Relaxed surfaces of Y3NbO (Pm-3m)

Miller indices refer to the conventional cell with roughly a = 4.8 Å. A slab's termination, or an adsorbate's site, needn't be the most stable one. Unless it was free, the lattice is the bulk crystal's, which may come from another functional.

A (100) slab (3 Nb, 3 O and 9 Y atoms, net moment 4.2 μB), relaxed in r2SCAN+rVV10 with the first 5 atoms held:
15
Lattice="4.7494 0 0 0 4.7494 0 0 0 27.1735" pbc="T T F"
Y 2.375 0 12.399
Y 0 2.375 12.399
O 2.375 2.375 12.399
Nb 0 0 14.774
Y 2.375 2.375 14.774
O 2.375 2.375 7.592
Y 2.375 0 7.742
Y 0 2.375 7.742
Nb 0 0 9.94
Y 2.375 2.375 10.022
Y 2.375 0 17.102
Y 0 2.375 17.102
O 2.375 2.375 17.218
Nb 0 0 19.307
Y 2.375 2.375 19.533

A (110) slab (4 Nb, 4 O and 12 Y atoms, net moment 8 μB), relaxed in r2SCAN+rVV10 with the first 8 atoms held:
20
Lattice="4.7494 0 0 0 6.7167 0 0 0 28.7333" pbc="T T F"
Nb 0 0 12.687
Y 0 3.358 12.687
O 2.375 3.358 12.687
Y 2.375 1.679 14.367
Y 2.375 5.037 14.367
Y 0 0 16.046
O 2.375 0 16.046
Nb 0 3.358 16.046
Y 2.375 2.014 8.03
O 2.375 0.064 9.28
Y 0 6.595 9.271
Nb 0 3.12 9.561
Y 2.375 4.781 10.73
Y 2.375 1.433 11.19
Y 2.375 4.791 17.543
Y 2.375 1.422 18.003
Nb 0 6.478 19.172
Y 0 3.237 19.462
O 2.375 3.422 19.453
Y 2.375 5.372 20.703

A (111) slab (8 Nb, 8 O and 24 Y atoms, net moment 11.2 μB), relaxed in r2SCAN+rVV10:
40
Lattice="6.7167 0 0 0 11.6336 0 0 0 26.2683" pbc="T T F"
O 0 11.63 8.047
Y 1.672 0.965 8.946
Y 5.045 0.965 8.946
Y 3.358 3.843 9.021
Y 0 9.707 8.981
Y 1.641 6.812 9.051
Y 5.076 6.812 9.051
Nb 0 3.971 9.208
Nb 3.358 9.597 9.235
O 3.358 1.931 10.342
O 0 7.768 10.42
Nb 3.358 5.809 11.576
Y 3.358 0.023 11.736
Y 1.697 2.883 11.747
Y 5.02 2.883 11.747
Nb 0 0.011 11.795
Y 0 5.838 11.773
Y 1.66 8.729 11.765
Y 5.057 8.729 11.765
O 0 3.884 13.129
O 3.358 9.689 13.139
Y 0 1.915 14.532
Nb 3.358 1.928 14.473
Y 1.699 4.844 14.503
Y 5.018 4.844 14.503
Y 3.358 7.734 14.495
Y 1.661 10.69 14.521
Y 5.055 10.69 14.521
Nb 0 7.764 14.692
O 3.358 5.804 15.849
O 0 0.008 15.926
Nb 0 3.976 17.034
Nb 3.358 9.602 17.06
Y 1.717 6.761 17.218
Y 4.999 6.761 17.218
Y 0 9.73 17.247
Y 1.686 0.974 17.323
Y 5.03 0.974 17.323
Y 3.358 3.866 17.287
O 3.358 1.942 18.221

A (310) slab (7 Nb, 7 O and 21 Y atoms, net moment 8.6 μB), relaxed in r2SCAN+rVV10 with the first 13 atoms held:
35
Lattice="4.7494 0 0 0 15.0189 0 0 0 25.8132" pbc="T T F"
Y 0 4.506 11.405
O 2.375 4.506 11.405
Nb 0 12.015 11.405
Y 2.375 2.253 12.156
Y 2.375 9.762 12.156
Y 0 0 12.907
O 2.375 0 12.907
Nb 0 7.509 12.907
Y 2.375 5.257 13.658
Y 2.375 12.766 13.658
Nb 0 3.004 14.409
Y 0 10.513 14.409
O 2.375 10.513 14.409
Y 2.375 0.623 7.716
O 2.375 13.494 8.376
Nb 0 5.866 8.649
Y 0 13.492 8.598
Y 2.375 3.788 9.167
Y 2.375 11.314 9.303
Nb 0 1.482 9.755
Y 0 9.035 9.903
O 2.375 9.069 9.917
Y 2.375 6.787 10.599
Y 2.375 14.301 10.686
Y 2.375 8.274 15.084
Y 2.375 0.568 15.217
Nb 0 13.436 15.721
Y 0 6.081 15.885
O 2.375 5.994 16.107
Y 2.375 3.664 16.602
Y 2.375 11.334 16.678
Nb 0 9.028 17.185
O 2.375 1.57 17.298
Y 0 1.19 17.409
Y 2.375 7.185 18.08
